Relaxed structures from a DFT study of a free-standing (110) film of 3 cation layers cut from monoclinic (P21/c) ZrO2; bare

They can include metastable forms, forms that only their symmetry keeps from distorting, and reference structures, such as a clean host or a free molecule. Many lattices were held, and may come from another functional. Learned potentials proposed many of the starting structures, and made any amorphous part.

A film (12 O and 6 Zr atoms), relaxed in r2SCAN+rVV10:
18
Lattice="5.2913 0 0 -0.8144 7.2829 0 0 0 18.6" pbc="T T F"
O 3.294 2.169 6.975
O 0.512 1.945 7.1
Zr 4.688 3.681 7.305
O 1.924 6.612 7.312
O 4.548 5.738 7.379
Zr 4.439 0.296 7.507
O 1.161 4.1 8.314
Zr 1.969 2.202 8.62
O 3.894 3.391 9.064
Zr 1.12 6.009 9.111
O 0.633 0.463 9.212
O 3.333 0.602 9.299
O 1.936 2.858 10.588
O -0.324 5.578 10.743
O 2.458 5.721 10.691
Zr 4.605 0.044 10.775
Zr 3.641 3.695 10.958
O 4.398 1.879 11.625
